Relaxed structures from a DFT study of Cr on Rh's site at the 1/2⟨110⟩ 60° dislocation in Rh (Fm-3m)

They can include metastable forms and reference structures, such as a clean host or a free molecule. Learned potentials proposed many of the starting structures, and made any amorphous part.

The defect in the dipole's cell (CrRh629), relaxed in PBEsol with the first 417 atoms held:
630
Lattice="40.6923 0 -0.6684 1.2043 26.2167 0.6924 0 0 8.0214" pbc="T T T"
Rh 19.523 1.009 -0.283
Rh 39.639 9.877 -0.299
Rh 29.058 0.848 -0.168
Rh 24.29 0.858 -0.246
Rh 25.884 3.016 -0.175
Rh 21.156 3.115 -0.21
Rh 22.783 5.244 -0.15
Rh 38.204 7.618 -0.202
Rh 35.098 9.699 -0.171
Rh 36.579 11.949 -0.233
Rh 33.828 0.95 -0.06
Rh 30.61 3.037 -0.112
Rh 35.337 3.162 -0.056
Rh 27.461 5.187 -0.125
Rh 32.133 5.243 -0.098
Rh 36.815 5.379 -0.078
Rh 33.62 7.463 -0.122
Rh 38.6 1.124 0.007
Rh 40.088 3.338 0.003
Rh 2.021 7.829 0.24
Rh 33.509 24.956 0.602
Rh 0.868 5.543 0.703
Rh 36.815 22.917 0.705
Rh 38.303 25.131 0.701
Rh 2.701 1.299 0.774
Rh 40.088 20.876 0.786
Rh 41.566 23.092 0.764
Rh 7.524 1.367 0.937
Rh 4.237 3.482 0.891
Rh 40.325 14.306 0.942
Rh 38.699 18.637 0.91
Rh 17.13 1.117 1.041
Rh 12.33 1.321 1.006
Rh 9.119 3.534 1.036
Rh 40.47 7.722 1.049
Rh 38.845 12.043 1.031
Rh 37.264 16.377 1.008
Rh 26.672 0.838 1.121
Rh 21.91 0.917 1.071
Rh 23.523 3.05 1.142
Rh 18.78 3.206 1.115
Rh 13.991 3.427 1.091
Rh 5.761 5.64 1.101
Rh 37.373 9.78 1.11
Rh 31.446 0.884 1.229
Rh 28.246 3.013 1.191
Rh 25.124 5.201 1.198
Rh 29.797 5.202 1.227
Rh 20.435 5.313 1.179
Rh 34.471 5.305 1.249
Rh 15.682 5.508 1.171
Rh 10.679 5.668 1.161
Rh 35.918 7.533 1.186
Rh 17.535 7.624 1.223
Rh 13.092 7.872 1.235
Rh 36.211 1.033 1.312
Rh 32.972 3.09 1.255
Rh 37.709 3.246 1.306
Rh 39.172 5.462 1.281
Rh 8.712 7.89 1.279
Rh 14.644 9.988 1.295
Rh 10.167 10.113 1.344
Rh 4.257 7.856 1.431
Rh 5.706 10.07 1.444
Rh 7.198 12.293 1.428
Rh 11.697 12.292 1.371
Rh 13.247 14.443 1.402
Rh 8.709 14.504 1.432
Rh 14.805 16.59 1.442
Rh 2.382 25.305 1.436
Rh 2.685 12.212 1.54
Rh 4.172 14.444 1.496
Rh 1.112 16.556 1.548
Rh 5.676 16.668 1.478
Rh 10.244 16.691 1.451
Rh 2.59 18.792 1.498
Rh 7.199 18.879 1.478
Rh 11.812 18.861 1.483
Rh 4.077 21.012 1.474
Rh 13.427 21.012 1.526
Rh 8.749 21.069 1.501
Rh 5.6 23.218 1.488
Rh 7.151 25.407 1.544
Rh 1.209 9.975 1.613
Rh 15.054 23.141 1.586
Rh 10.326 23.24 1.551
Rh 11.919 25.398 1.622
Rh 16.687 25.248 1.658
Rh 35.906 25.035 1.999
Rh 0.304 1.219 2.051
Rh 1.797 3.434 2.077
Rh 37.731 20.793 2.1
Rh 39.194 23.009 2.075
Rh 40.692 25.222 2.07
Rh 5.11 1.342 2.204
Rh 40.986 18.722 2.196
Rh 9.931 1.367 2.315
Rh 6.673 3.512 2.323
Rh 3.327 5.594 2.303
Rh 41.111 12.137 2.288
Rh 39.531 16.474 2.272
Rh 24.29 0.858 2.428
Rh 19.523 1.009 2.391
Rh 14.732 1.227 2.363
Rh 16.392 3.313 2.441
Rh 11.568 3.517 2.406
Rh 39.639 9.877 2.374
Rh 36.579 11.949 2.441
Rh 38.059 14.212 2.351
Rh 29.058 0.848 2.506
Rh 25.884 3.016 2.499
Rh 21.156 3.115 2.464
Rh 22.783 5.244 2.524
Rh 27.461 5.187 2.549
Rh 18.073 5.403 2.511
Rh 13.223 5.612 2.504
Rh 8.193 5.663 2.482
Rh 38.204 7.618 2.472
Rh 35.098 9.699 2.502
Rh 33.828 0.95 2.613
Rh 30.61 3.037 2.562
Rh 35.337 3.162 2.617
Rh 32.133 5.243 2.576
Rh 36.815 5.379 2.596
Rh 33.62 7.463 2.552
Rh 15.296 7.746 2.563
Rh 10.905 7.923 2.589
Rh 16.886 9.868 2.619
Rh 38.6 1.124 2.681
Rh 40.088 3.338 2.677
Rh 6.492 7.859 2.666
Rh 7.936 10.096 2.723
Rh 12.404 10.082 2.652
Rh 13.949 12.223 2.691
Rh 9.446 12.31 2.731
Rh 4.946 12.263 2.812
Rh 6.442 14.485 2.795
Rh 10.978 14.492 2.751
Rh 3.393 16.621 2.843
Rh 7.96 16.694 2.798
Rh 12.528 16.655 2.783
Rh 4.893 18.845 2.82
Rh 14.114 18.809 2.823
Rh 9.506 18.885 2.816
Rh 1.739 20.95 2.801
Rh 6.413 21.054 2.822
Rh 3.238 23.165 2.794
Rh 4.764 25.371 2.82
Rh 2.021 7.829 2.913
Rh 3.464 10.04 2.855
Rh 1.901 14.385 2.884
Rh 15.775 20.943 2.871
Rh 11.086 21.055 2.852
Rh 17.43 23.051 2.935
Rh 7.963 23.243 2.859
Rh 12.687 23.206 2.908
Rh 9.538 25.418 2.928
Rh 19.08 25.14 3.009
Rh 14.3 25.339 2.979
Rh 33.509 24.956 3.276
Rh 2.701 1.299 3.447
Rh 0.868 5.543 3.376
Rh 36.815 22.917 3.379
Rh 41.566 23.092 3.438
Rh 38.303 25.131 3.375
Rh 40.088 20.876 3.459
Rh 7.524 1.367 3.611
Rh 4.237 3.482 3.565
Rh 40.325 14.306 3.616
Rh 38.699 18.637 3.584
Rh 21.91 0.917 3.744
Rh 17.13 1.117 3.714
Rh 12.33 1.321 3.679
Rh 9.119 3.534 3.71
Rh 40.47 7.722 3.722
Rh 38.845 12.043 3.705
Rh 37.264 16.377 3.682
Rh 26.672 0.838 3.795
Rh 23.523 3.05 3.816
Rh 18.78 3.206 3.788
Rh 13.991 3.427 3.765
Rh 15.682 5.508 3.845
Rh 5.761 5.64 3.775
Rh 10.679 5.668 3.835
Rh 37.373 9.78 3.784
Rh 31.446 0.884 3.903
Rh 28.247 3.013 3.864
Rh 32.972 3.09 3.929
Rh 25.124 5.201 3.871
Rh 29.797 5.202 3.901
Rh 20.435 5.313 3.852
Rh 34.471 5.305 3.923
Rh 35.918 7.533 3.86
Rh 17.535 7.624 3.897
Rh 13.092 7.872 3.909
Rh 36.211 1.033 3.985
Rh 37.709 3.246 3.98
Rh 39.172 5.462 3.955
Rh 8.712 7.89 3.953
Rh 14.644 9.988 3.969
Rh 10.167 10.113 4.018
Rh 11.697 12.292 4.044
Rh 4.257 7.856 4.105
Rh 5.706 10.07 4.117
Rh 7.198 12.293 4.102
Rh 13.247 14.443 4.076
Rh 8.709 14.504 4.106
Rh 14.805 16.59 4.116
Rh 10.244 16.691 4.125
Rh 4.077 21.012 4.148
Rh 2.382 25.305 4.11
Rh 2.685 12.212 4.213
Rh 4.172 14.444 4.17
Rh 1.112 16.556 4.222
Rh 5.676 16.668 4.152
Rh 2.59 18.792 4.172
Rh 7.199 18.879 4.152
Rh 11.812 18.861 4.156
Rh 13.427 21.012 4.2
Rh 8.749 21.069 4.175
Rh 5.6 23.218 4.161
Rh 10.326 23.24 4.225
Rh 7.151 25.407 4.217
Rh 1.209 9.975 4.286
Rh 15.054 23.141 4.26
Rh 16.687 25.248 4.332
Rh 11.919 25.398 4.295
Rh 0.304 1.219 4.725
Rh 39.194 23.009 4.749
Rh 35.906 25.035 4.672
Rh 40.692 25.222 4.744
Rh 1.797 3.434 4.751
Rh 37.731 20.793 4.774
Rh 5.11 1.342 4.877
Rh 39.531 16.474 4.946
Rh 40.986 18.722 4.87
Rh 14.732 1.227 5.036
Rh 9.931 1.367 4.989
Rh 6.672 3.512 4.996
Rh 3.327 5.594 4.977
Rh 39.639 9.877 5.048
Rh 41.111 12.137 4.962
Rh 38.059 14.212 5.025
Rh 24.29 0.858 5.102
Rh 19.523 1.009 5.065
Rh 21.156 3.115 5.138
Rh 16.392 3.313 5.115
Rh 11.568 3.517 5.079
Rh 38.204 7.618 5.146
Rh 36.579 11.949 5.114
Rh 29.058 0.848 5.18
Rh 25.884 3.016 5.173
Rh 30.61 3.037 5.236
Rh 22.783 5.244 5.198
Rh 27.461 5.187 5.223
Rh 32.133 5.243 5.25
Rh 18.073 5.403 5.184
Rh 13.223 5.612 5.177
Rh 8.193 5.663 5.156
Rh 33.62 7.463 5.226
Rh 15.296 7.746 5.237
Rh 35.098 9.699 5.176
Rh 33.828 0.95 5.287
Rh 35.337 3.162 5.291
Rh 40.088 3.338 5.35
Rh 36.815 5.379 5.27
Rh 6.492 7.859 5.34
Rh 10.905 7.923 5.263
Rh 16.886 9.868 5.293
Rh 12.404 10.082 5.325
Rh 38.6 1.124 5.354
Rh 7.936 10.096 5.397
Rh 13.949 12.223 5.365
Rh 9.446 12.31 5.404
Rh 10.978 14.492 5.425
Rh 3.464 10.04 5.529
Rh 4.946 12.263 5.486
Rh 6.442 14.485 5.469
Rh 3.393 16.621 5.517
Rh 7.96 16.694 5.472
Rh 12.528 16.655 5.456
Rh 4.893 18.845 5.494
Rh 14.114 18.809 5.497
Rh 9.506 18.885 5.49
Rh 1.739 20.95 5.475
Rh 15.775 20.943 5.544
Rh 6.413 21.054 5.496
Rh 11.086 21.055 5.526
Rh 3.238 23.165 5.468
Rh 7.963 23.243 5.533
Rh 4.764 25.371 5.494
Rh 2.021 7.829 5.587
Rh 1.901 14.385 5.557
Rh 17.43 23.051 5.608
Rh 12.687 23.206 5.582
Rh 9.538 25.418 5.602
Rh 19.08 25.14 5.682
Rh 14.3 25.339 5.653
Rh 33.509 24.956 5.95
Rh 0.868 5.543 6.05
Rh 38.303 25.131 6.049
Rh 2.701 1.299 6.121
Rh 40.088 20.876 6.133
Rh 36.815 22.917 6.052
Rh 41.566 23.092 6.112
Rh 4.237 3.482 6.239
Rh 7.524 1.367 6.284
Rh 40.325 14.306 6.29
Rh 38.699 18.637 6.258
Rh 21.91 0.917 6.418
Rh 17.13 1.117 6.388
Rh 12.33 1.321 6.353
Rh 13.991 3.427 6.438
Rh 9.119 3.534 6.383
Rh 5.761 5.64 6.449
Rh 40.47 7.722 6.396
Rh 38.845 12.043 6.378
Rh 37.264 16.377 6.356
Rh 26.672 0.838 6.469
Rh 23.523 3.05 6.489
Rh 28.247 3.013 6.538
Rh 18.78 3.206 6.462
Rh 25.124 5.201 6.545
Rh 20.435 5.313 6.526
Rh 15.682 5.508 6.518
Rh 10.679 5.668 6.509
Rh 35.918 7.533 6.533
Rh 37.373 9.78 6.457
Rh 31.446 0.884 6.576
Rh 32.972 3.09 6.603
Rh 29.797 5.202 6.575
Rh 34.471 5.305 6.596
Rh 39.172 5.462 6.629
Rh 17.535 7.624 6.571
Rh 8.712 7.89 6.627
Rh 13.092 7.872 6.583
Rh 14.644 9.988 6.643
Rh 36.211 1.033 6.659
Rh 37.709 3.246 6.654
Rh 10.167 10.113 6.691
Rh 11.697 12.292 6.718
Rh 4.257 7.856 6.778
Rh 5.706 10.071 6.791
Rh 7.198 12.293 6.775
Rh 4.172 14.444 6.843
Rh 13.247 14.443 6.75
Rh 8.709 14.504 6.78
Rh 14.805 16.59 6.79
Rh 5.676 16.668 6.826
Rh 10.244 16.691 6.799
Rh 2.59 18.792 6.846
Rh 7.199 18.879 6.826
Rh 11.812 18.861 6.83
Rh 4.077 21.012 6.821
Rh 8.749 21.069 6.848
Rh 5.6 23.218 6.835
Rh 2.382 25.305 6.784
Rh 2.685 12.212 6.887
Rh 1.112 16.556 6.895
Rh 13.427 21.012 6.874
Rh 15.054 23.141 6.934
Rh 10.326 23.24 6.898
Rh 7.151 25.407 6.891
Rh 1.209 9.975 6.96
Rh 16.687 25.248 7.006
Rh 11.919 25.398 6.969
Rh 35.906 25.035 7.346
Rh 0.304 1.219 7.398
Rh 1.797 3.434 7.424
Rh 37.731 20.793 7.447
Rh 39.194 23.009 7.422
Rh 40.692 25.222 7.417
Rh 40.986 18.722 7.544
Rh 5.11 1.342 7.551
Rh 41.111 12.137 7.635
Rh 39.531 16.474 7.62
Rh 14.732 1.227 7.71
Rh 9.931 1.367 7.662
Rh 6.672 3.512 7.67
Rh 3.327 5.594 7.651
Rh 38.059 14.212 7.698
Rh 16.392 3.313 7.788
Rh 11.568 3.517 7.753
Rh 8.193 5.663 7.829
Rh 18.073 5.403 7.858
Rh 13.223 5.612 7.851
Rh 15.296 7.746 7.911
Rh 10.905 7.924 7.936
Rh 6.492 7.859 8.014
Rh 16.886 9.868 7.967
Rh 12.404 10.082 7.999
Rh 13.949 12.223 8.038
Rh 7.936 10.096 8.07
Rh 9.446 12.31 8.078
Rh 6.442 14.485 8.143
Rh 10.978 14.492 8.1
Rh 7.96 16.694 8.146
Rh 12.528 16.655 8.131
Rh 1.739 20.95 8.149
Rh 3.238 23.165 8.142
Rh 3.464 10.04 8.202
Rh 4.946 12.263 8.16
Rh 1.901 14.385 8.232
Rh 3.393 16.621 8.191
Rh 4.893 18.845 8.168
Rh 14.114 18.809 8.171
Rh 9.506 18.885 8.164
Rh 15.775 20.943 8.219
Rh 6.413 21.054 8.171
Rh 11.086 21.055 8.2
Rh 7.963 23.243 8.207
Rh 4.764 25.371 8.168
Rh 17.43 23.051 8.283
Rh 12.687 23.206 8.256
Rh 14.3 25.339 8.327
Rh 9.538 25.418 8.276
Rh 19.08 25.14 8.357
Rh 33.524 14.043 -0.162
Rh 24.399 7.397 -0.107
Rh 29.011 7.378 -0.102
Rh 19.808 7.527 -0.113
Rh 25.966 9.572 -0.075
Rh 30.534 9.589 -0.102
Rh 21.407 9.668 -0.066
Rh 27.5 11.759 -0.056
Rh 32.037 11.813 -0.119
Rh 29.014 13.961 -0.051
Rh 22.962 11.809 -0.026
Rh 24.529 13.993 0.008
Cr 26.051 16.169 0.036
Rh 27.503 18.325 0.093
Rh 23.121 18.389 0.141
Rh 25.527 20.572 0.215
Rh 30.447 20.613 0.273
Rh 27.088 22.714 0.339
Rh 22.221 22.827 0.284
Rh 23.881 24.932 0.37
Rh 28.685 24.886 0.438
Rh 31.972 22.772 0.483
Rh 35.342 20.712 0.673
Rh 35.791 14.118 1.095
Rh 34.189 18.427 1.137
Rh 22.097 7.448 1.227
Rh 26.704 7.373 1.233
Rh 31.317 7.411 1.23
Rh 32.817 9.635 1.206
Rh 34.31 11.871 1.166
Rh 31.261 13.996 1.241
Rh 32.744 16.216 1.195
Rh 23.685 9.602 1.267
Rh 28.25 9.564 1.25
Rh 19.14 9.758 1.275
Rh 25.235 11.774 1.297
Rh 29.765 11.774 1.256
Rh 20.701 11.897 1.32
Rh 16.198 12.118 1.341
Rh 26.757 13.983 1.301
Rh 28.244 16.154 1.306
Rh 22.265 14.035 1.359
Rh 17.766 14.254 1.383
Rh 23.84 16.167 1.369
Rh 19.328 16.388 1.429
Rh 25.311 18.294 1.435
Rh 29.717 18.392 1.383
Rh 20.92 18.508 1.486
Rh 16.407 18.731 1.489
Rh 22.987 20.64 1.546
Rh 18.138 20.853 1.539
Rh 28.016 20.583 1.562
Rh 24.645 22.732 1.643
Rh 19.819 22.943 1.608
Rh 32.882 20.661 1.744
Rh 29.535 22.74 1.724
Rh 26.279 24.887 1.734
Rh 21.48 25.028 1.687
Rh 31.099 24.912 1.845
Rh 34.412 22.821 1.972
Rh 36.433 18.532 2.334
Rh 34.999 16.28 2.44
Rh 33.524 14.042 2.511
Rh 24.398 7.396 2.567
Rh 29.011 7.38 2.572
Rh 19.806 7.525 2.561
Rh 25.965 9.567 2.598
Rh 30.534 9.589 2.571
Rh 21.407 9.668 2.608
Rh 22.966 11.816 2.646
Rh 27.502 11.751 2.62
Rh 32.038 11.812 2.554
Rh 29.005 13.967 2.627
Rh 30.504 16.185 2.611
Rh 31.953 18.4 2.619
Rh 18.446 12.002 2.667
Rh 24.515 13.966 2.682
Rh 20.015 14.138 2.709
Rh 15.512 14.361 2.73
Rh 26.048 16.136 2.665
Rh 21.568 16.27 2.757
Rh 17.076 16.499 2.776
Rh 23.127 18.381 2.813
Rh 27.493 18.366 2.77
Rh 18.678 18.633 2.826
Rh 25.539 20.583 2.892
Rh 30.447 20.613 2.947
Rh 20.528 20.748 2.878
Rh 27.094 22.723 3.013
Rh 22.221 22.826 2.958
Rh 23.881 24.931 3.044
Rh 28.686 24.888 3.111
Rh 31.971 22.773 3.156
Rh 35.342 20.712 3.347
Rh 34.309 11.87 3.84
Rh 35.792 14.117 3.769
Rh 34.19 18.427 3.811
Rh 22.097 7.448 3.9
Rh 26.704 7.371 3.907
Rh 31.317 7.41 3.903
Rh 23.684 9.602 3.941
Rh 28.25 9.564 3.925
Rh 32.818 9.635 3.88
Rh 19.14 9.757 3.949
Rh 29.768 11.773 3.929
Rh 31.261 13.992 3.913
Rh 32.743 16.215 3.869
Rh 25.236 11.769 3.973
Rh 20.702 11.897 3.994
Rh 16.198 12.118 4.015
Rh 22.265 14.038 4.034
Rh 26.762 13.954 3.999
Rh 28.262 16.162 4.007
Rh 17.767 14.254 4.057
Rh 23.818 16.172 4.068
Rh 19.33 16.388 4.104
Rh 25.307 18.316 4.128
Rh 29.715 18.39 4.055
Rh 20.921 18.512 4.159
Rh 16.406 18.732 4.163
Rh 22.99 20.641 4.219
Rh 28.014 20.592 4.24
Rh 18.138 20.853 4.213
Rh 24.649 22.731 4.317
Rh 19.819 22.943 4.282
Rh 32.881 20.662 4.417
Rh 29.536 22.743 4.399
Rh 26.279 24.887 4.408
Rh 21.479 25.029 4.361
Rh 31.099 24.913 4.519
Rh 34.412 22.821 4.646
Rh 36.433 18.531 5.008
Rh 34.998 16.28 5.111
Rh 24.398 7.395 5.241
Rh 29.01 7.38 5.244
Rh 19.806 7.525 5.234
Rh 30.534 9.589 5.245
Rh 32.038 11.812 5.229
Rh 33.524 14.042 5.185
Rh 25.966 9.566 5.273
Rh 21.407 9.668 5.281
Rh 27.503 11.749 5.288
Rh 22.966 11.816 5.324
Rh 18.446 12.002 5.34
Rh 29.006 13.969 5.299
Rh 30.505 16.186 5.277
Rh 31.952 18.402 5.294
Rh 24.515 13.968 5.354
Rh 20.015 14.138 5.383
Rh 15.512 14.361 5.404
Rh 26.04 16.146 5.424
Rh 21.569 16.268 5.425
Rh 17.076 16.499 5.447
Rh 27.494 18.369 5.442
Rh 23.129 18.378 5.485
Rh 18.678 18.633 5.5
Rh 25.532 20.578 5.561
Rh 30.445 20.614 5.62
Rh 20.529 20.748 5.552
Rh 22.222 22.826 5.631
Rh 27.091 22.722 5.687
Rh 23.881 24.931 5.717
Rh 31.971 22.772 5.831
Rh 28.685 24.887 5.786
Rh 35.342 20.712 6.02
Rh 35.791 14.118 6.442
Rh 34.31 11.871 6.514
Rh 32.744 16.216 6.544
Rh 34.189 18.426 6.485
Rh 22.097 7.448 6.574
Rh 26.704 7.372 6.582
Rh 31.316 7.411 6.577
Rh 23.685 9.602 6.614
Rh 28.25 9.563 6.6
Rh 32.817 9.635 6.554
Rh 19.139 9.758 6.622
Rh 25.236 11.774 6.649
Rh 29.766 11.774 6.603
Rh 31.261 13.996 6.586
Rh 20.701 11.897 6.668
Rh 16.198 12.118 6.689
Rh 22.266 14.036 6.71
Rh 26.756 13.979 6.689
Rh 17.766 14.254 6.731
Rh 28.239 16.164 6.707
Rh 29.718 18.395 6.729
Rh 23.837 16.17 6.77
Rh 19.328 16.388 6.779
Rh 25.31 18.288 6.829
Rh 20.921 18.508 6.831
Rh 16.407 18.731 6.837
Rh 22.989 20.64 6.891
Rh 28.009 20.583 6.916
Rh 18.138 20.853 6.886
Rh 24.645 22.732 6.992
Rh 19.819 22.943 6.956
Rh 21.48 25.028 7.034
Rh 32.881 20.661 7.092
Rh 29.533 22.739 7.072
Rh 26.279 24.887 7.082
Rh 31.098 24.912 7.193
Rh 34.413 22.82 7.32
Rh 36.432 18.532 7.681
Rh 35.001 16.28 7.786
Rh 18.447 12.002 8.014
Rh 30.5 16.185 7.954
Rh 31.952 18.398 7.967
Rh 20.017 14.139 8.057
Rh 15.512 14.361 8.078
Rh 21.574 16.267 8.102
Rh 17.074 16.499 8.122
Rh 18.679 18.632 8.173
Rh 20.528 20.747 8.226
